Relaxed structures: amorphous Fe74B17C9

A learned potential made each cell by melting and quenching, and DFT then relaxed it at 0 K.

A cell of the glass, with its volume free (B16C9Fe72), relaxed in r2SCAN:
97
Lattice="9.95 0 0 0 9.95 0 0 0 9.95" pbc="T T T"
B 6.298 1.177 0.045
Fe 5.987 9.171 0.099
Fe 0.715 2.636 0.193
Fe 8.482 8.105 0.158
Fe 9.726 0.367 0.327
Fe 3.984 0.54 0.331
Fe 5.239 2.887 0.454
Fe 7.891 2.418 0.742
B 1.935 0.707 0.76
Fe 9.403 4.832 0.781
B 7.659 0.127 0.934
B 7.594 6.097 0.89
Fe 3.965 7.506 1.027
B 3.881 4.077 1.293
Fe 1.945 4.702 1.271
Fe 5.498 5.504 1.395
B 0.929 9.121 1.529
C 9.54 2.045 1.647
Fe 1.345 7.133 1.611
Fe 2.871 2.382 1.933
Fe 6.708 7.779 1.876
B 5.01 9.163 1.951
Fe 5.937 1.028 2.05
Fe 7.522 4.349 2.339
Fe 2.96 9.506 2.38
Fe 0.87 0.951 2.528
Fe 8.9 8.907 2.493
Fe 8.837 6.482 2.632
Fe 0.309 3.504 2.669
C 6.733 2.646 2.825
Fe 3.549 5.523 2.837
Fe 8.286 1.369 2.938
Fe 4.998 3.488 2.992
B 2.829 7.4 3.184
Fe 4.909 7.822 3.534
C 9.218 4.782 3.634
B 4.863 9.914 3.599
Fe 6.007 5.684 3.748
Fe 1.004 8.431 3.666
Fe 1.111 6 3.784
B 7.424 7.461 3.806
C 1.751 0.285 4.133
Fe 6.945 9.438 4.06
Fe 3.489 1.511 4.157
Fe 6.002 1.707 4.443
Fe 8.011 3.282 4.531
Fe 9.543 0.197 4.647
Fe 1.112 2.156 4.595
Fe 2.739 3.929 4.551
Fe 3.134 8.878 4.776
B 7.869 1.241 5.048
Fe 8.123 5.695 4.968
Fe 0.313 4.177 5.163
Fe 3.627 6.315 5.171
Fe 9.055 7.891 5.214
Fe 5.049 3.882 5.466
C 1.728 5.505 5.607
C 6.14 5.531 5.625
Fe 6.292 7.493 5.6
Fe 4.94 0.004 5.806
Fe 1.629 0.337 6.081
C 5.125 2.035 6.259
Fe 1.692 7.43 6.265
B 4.194 7.924 6.345
Fe 7.45 9.776 6.447
B 8.845 3.703 6.504
Fe 9.304 1.575 6.607
Fe 3.229 2.158 6.655
Fe 7.02 2.349 6.731
Fe 0.004 5.621 6.904
C 9.854 7.57 7.015
Fe 2.833 4.708 7.069
Fe 7.221 4.827 7.063
Fe 1.037 3.014 7.34
Fe 5.111 5.993 7.275
Fe 7.951 7.686 7.52
Fe 3.244 9.436 7.522
Fe 5.664 8.556 7.703
Fe 9.906 9.42 7.737
Fe 5.048 3.51 7.907
Fe 5.216 1.087 8.162
Fe 3.302 7.124 8.224
C 9.792 1.491 8.54
Fe 8.8 3.299 8.541
Fe 1.741 0.987 8.582
Fe 7.859 0.63 8.701
Fe 0.572 7.333 8.837
B 6.745 2.505 8.859
Fe 8.552 5.905 8.918
Fe 1.199 4.964 8.971
Fe 3.004 2.951 9.242
B 4.215 8.692 9.203
Fe 6.103 6.866 9.369
Fe 3.933 5.206 9.494
Fe 6.815 4.499 9.611
Fe 2.164 8.77 9.773
B 2.299 6.509 9.918

A cell of the glass, with its volume free (B18C9Fe76), relaxed in r2SCAN:
103
Lattice="10.1236 0 0 0 10.1236 0 0 0 10.1236" pbc="T T T"
Fe 4.931 2.74 0.253
Fe 8.217 7.472 0.295
Fe 9.081 5.114 0.42
Fe 9.745 9.306 0.542
Fe 2.774 4.336 0.67
Fe 2.473 6.753 0.943
B 0.912 5.343 0.999
B 8.64 3.2 1.391
Fe 7.233 9.735 1.361
Fe 3.919 8.358 1.588
Fe 6.905 2.103 1.741
Fe 0.639 3.246 1.7
Fe 1.912 9.84 1.656
Fe 2.948 2.051 1.788
Fe 6.405 7.151 1.902
Fe 4.964 0.623 1.998
Fe 9.455 1.037 1.974
Fe 7.028 4.702 1.98
Fe 0.397 7.358 2.039
Fe 4.383 5.596 2.117
B 8.391 6.544 2.097
C 5.609 8.876 2.212
C 3.339 3.993 2.463
C 0.28 9.481 2.61
C 3.153 6.968 2.83
C 7.753 0.732 2.939
Fe 9.398 4.993 2.856
Fe 1.796 5.359 2.91
Fe 5.074 3.259 3.044
Fe 8.658 8.528 2.956
Fe 8.802 2.744 3.532
Fe 1.247 1.081 3.618
B 5.79 5.434 3.573
Fe 4.906 7.438 3.773
Fe 3.245 9.465 3.789
Fe 2.436 3.157 3.885
B 0.526 3.691 3.851
Fe 6.555 9.318 3.904
Fe 7.488 6.536 4.087
Fe 6.565 1.633 4.216
Fe 3.841 5.136 4.346
Fe 8.914 0.505 4.486
Fe 0.663 8.95 4.477
Fe 9.95 6.713 4.602
Fe 2.31 7.214 4.552
Fe 4.227 1.486 4.664
Fe 6.78 3.986 4.765
C 2.45 2.039 5.377
Fe 9.158 4.498 5.401
Fe 1.48 4.834 5.362
B 6.27 7.87 5.383
Fe 0.481 2.342 5.488
B 7.357 0.426 5.738
Fe 8.228 8.629 5.675
Fe 5.621 5.927 5.752
Fe 4.197 8.307 5.858
Fe 2.446 0.292 6.076
Fe 4.002 3.476 6.115
Fe 8.294 2.354 6.154
B 4.423 0.269 6.32
B 10.026 7.922 6.278
Fe 3.242 6.02 6.497
Fe 0.137 0.102 6.591
Fe 6.024 1.729 6.642
Fe 8.133 6.328 6.579
Fe 6.039 9.376 6.886
B 0.447 3.876 7.033
Fe 1.812 8.191 6.988
Fe 0.442 6.038 7.288
Fe 1.989 2.426 7.405
Fe 6.323 4.017 7.418
B 2.089 4.586 7.381
C 6.388 6.068 7.461
Fe 8.077 0.306 7.695
Fe 4.114 1.637 8.033
Fe 4.864 7.132 7.974
B 1.849 0.246 8.105
Fe 9.773 2.113 8.073
C 7.549 2.263 8.075
Fe 8.815 4.304 8.1
Fe 7.205 7.847 8.132
Fe 3.784 9.306 8.061
Fe 9.48 8.363 8.194
Fe 3.818 4.099 8.54
Fe 2.591 6.275 8.724
B 8.856 6.353 8.655
B 0.113 0.11 8.763
Fe 1.071 4.077 9.191
Fe 6.134 0.887 9.3
C 5.591 4.266 9.319
Fe 6.925 5.714 9.266
B 7.768 9.356 9.502
B 2.878 2.548 9.639
Fe 1.776 8.84 9.567
Fe 0.44 6.836 9.68
B 3.683 7.916 9.677
Fe 7.31 3.325 9.782
Fe 8.489 1.204 9.913
Fe 1.054 1.515 10.046
B 9.54 3.091 9.993
Fe 5.684 8.605 9.983
Fe 3.512 0.476 10.071
Fe 4.719 6.01 10.07

A cell of the glass, with its volume free (B16C9Fe72), relaxed in r2SCAN:
97
Lattice="9.9454 0 0 0 9.9454 0 0 0 9.9454" pbc="T T T"
Fe 1.414 0.425 0.061
Fe 6.839 1.145 0.409
B 0.707 4.265 0.363
Fe 2.436 7.742 0.384
Fe 9.752 8.622 0.531
Fe 8.313 4.391 0.641
Fe 6.042 5.817 0.686
B 3.923 6.281 0.846
C 2.786 1.519 0.873
Fe 9.805 2.474 0.879
Fe 5.213 8.209 0.969
Fe 6.094 3.417 1.063
Fe 7.936 7.167 1.128
Fe 2.251 5.007 1.415
Fe 3.643 -0.001 1.718
Fe 3.901 2.755 1.724
C 8.906 5.732 2.008
Fe 9.244 0.548 2.09
Fe 0.624 6.795 2.241
Fe 7.842 2.595 2.348
Fe 7.285 9.182 2.291
Fe 1.696 1.847 2.447
Fe 1.412 9.182 2.359
Fe 5.672 1.017 2.529
Fe 4.357 5.098 2.485
Fe 3.272 7.413 2.613
Fe 0.137 4.291 2.652
B 9.338 8.466 2.701
C 5.21 8.985 2.709
Fe 7.183 5.053 2.753
B 2.699 3.687 3.146
B 9.687 2.266 3.259
Fe 6.058 7.217 3.281
Fe 5.788 3.303 3.588
C 5.52 5.299 3.896
Fe 2.127 5.565 3.894
Fe 8.504 6.747 3.868
Fe 3.719 1.875 4.08
Fe 0.408 0.608 4.332
Fe 0.846 7.904 4.347
Fe 2.934 9.367 4.308
Fe 7.548 1.38 4.446
Fe 8.282 9.076 4.436
C 5.595 1.524 4.455
Fe 1.312 3.036 4.643
Fe 8.502 3.582 4.583
Fe 5.583 9.502 4.586
Fe 4.243 6.739 4.728
Fe 3.856 4.266 4.974
Fe 0.108 5.496 5.127
B 2.131 1.189 5.38
Fe 6.443 5.239 5.493
B 3.039 2.577 5.942
Fe 5.774 2.879 5.944
C 9.489 9.736 5.925
B 8.201 6.136 6.018
Fe 6.601 7.652 6.017
B 0.098 3.794 6.239
Fe 2.07 6.728 6.171
Fe 1.501 9.388 6.268
Fe 4.021 0.717 6.423
Fe 9.623 1.791 6.547
Fe 9.245 7.844 6.455
Fe 7.586 0.027 6.635
B 7.591 2.139 6.577
Fe 4.138 8.21 6.551
C 5.679 9.491 6.606
Fe 2.019 4.275 6.693
Fe 8.153 4.148 6.818
Fe 4.403 5.542 7.021
Fe 9.829 5.813 7.484
Fe 1.946 1.623 7.572
Fe 4.015 3.094 7.737
Fe 6.004 1.335 7.791
B 3.041 7.147 7.94
Fe 9.75 9.739 8.024
Fe 7.402 6.544 8.136
Fe 6.237 4.32 8.336
Fe 1.136 7.709 8.309
Fe 2.831 9.287 8.303
Fe 0.193 3.676 8.404
Fe 5.474 9.058 8.506
B 9.117 7.687 8.585
Fe 8.048 2.394 8.711
B 8.348 4.732 8.673
B 0.195 1.696 8.807
Fe 2.239 5.437 8.828
Fe 4.7 6.797 8.93
Fe 7.715 9.061 9.244
B 5.537 2.604 9.275
Fe 4.026 1.176 9.366
C 6.481 7.542 9.602
Fe 2.123 2.932 9.659
Fe 4.244 4.38 9.793
B 9.083 0.686 9.902
Fe 9.933 6.109 9.92
C 3.977 9.186 9.858

A cell of the glass, with its volume free (B18C9Fe76), relaxed in r2SCAN:
103
Lattice="10.1223 0 0 0 10.1223 0 0 0 10.1223" pbc="T T T"
Fe 8.993 4.417 0.024
Fe 3.211 10.02 0.024
Fe 8.961 1.87 0.242
Fe 9.986 7.015 0.178
Fe 6.612 0.628 0.525
B 2.74 4.011 0.538
B 6.835 4.892 0.504
Fe 5.513 6.511 0.472
C 0.565 8.835 0.46
Fe 4.794 3.898 0.691
Fe 0.926 2.988 0.983
Fe 7.833 6.877 1.097
Fe 1.103 0.459 1.21
Fe 3.193 1.937 1.327
B 5.402 1.987 1.337
Fe 1.197 5.395 1.381
Fe 4.17 8.289 1.395
Fe 7.205 3.168 1.58
C 8.128 0.244 1.787
B 9.211 3.339 1.905
Fe 3.707 5.661 1.85
Fe 1.726 8.06 1.977
Fe 6.822 8.885 2.047
Fe 9.49 8.879 2.104
B 2.817 9.953 2.222
B 10.023 6.891 2.344
Fe 8.838 5.245 2.488
Fe 4.802 0.241 2.63
Fe 9.462 1.429 2.556
Fe 6.329 5.178 2.756
B 1.322 1.998 2.902
Fe 2.601 3.742 2.862
Fe 6.823 1.252 3.007
Fe 4.859 2.998 3.007
C 3.344 7.109 3.006
Fe 5.288 7.376 3.312
Fe 7.807 7.297 3.509
Fe 1.735 6.146 3.649
Fe 0.311 3.782 3.671
Fe 3.096 1.291 3.797
Fe 8.16 3.094 3.865
Fe 1.129 9.985 3.866
Fe 3.289 8.739 3.954
Fe 8.532 9.737 4.131
Fe 0.027 7.792 4.187
Fe 4.041 5.323 4.283
B 5.27 1.536 4.54
B 1.718 2.577 4.623
Fe 6.099 9.443 4.802
Fe 6.056 3.612 4.897
B 2.06 4.375 4.863
B 7.076 1.474 5.036
Fe 9.822 1.623 5.056
Fe 8.107 5.166 5.116
Fe 6.039 6.335 5.317
Fe 3.626 2.982 5.535
B 9.497 3.703 5.536
C 2.281 9.56 5.526
Fe 0.377 5.58 5.603
Fe 4.081 0.353 5.73
Fe 2.02 7.634 5.786
Fe 8.316 7.609 5.757
B 4.807 4.669 6.201
C 0.087 7.442 6.201
Fe 4.357 7.947 6.151
Fe 1.838 1.159 6.296
Fe 0.22 9.386 6.361
Fe 7.951 10.12 6.398
Fe 8.015 2.665 6.453
Fe 2.886 5.408 6.563
Fe 5.657 2.02 6.77
Fe 1.272 3.481 6.821
C 7.229 6.285 6.914
Fe 6.601 4.439 7.183
Fe 6.532 8.13 7.228
B 3.646 1.541 7.457
Fe 9.278 4.484 7.535
Fe 9.893 1.51 7.626
Fe 2.722 9.334 7.566
Fe 5.076 6.187 7.688
B 3.047 7.134 7.731
Fe 0.971 6.655 7.781
Fe 5.215 10.021 7.811
Fe 4.06 3.669 8.111
Fe 8.948 7.883 8.057
C 9.121 9.899 8.064
Fe 7.476 0.949 8.457
B 8.565 2.818 8.535
C 9.55 5.927 8.801
Fe 2.098 1.966 8.932
Fe 7.514 6.027 8.885
Fe 0.825 9.834 8.879
B 0.164 2.977 9.003
Fe 4.391 8.1 8.952
Fe 1.285 4.695 9.143
B 5.624 4.918 9.189
Fe 6.726 3.144 9.302
Fe 4.776 1.659 9.39
Fe 3.433 5.724 9.467
Fe 6.665 8.481 9.594
Fe 2.101 7.711 9.676
C 5.134 9.756 9.826
Fe 8.817 9.541 10.062
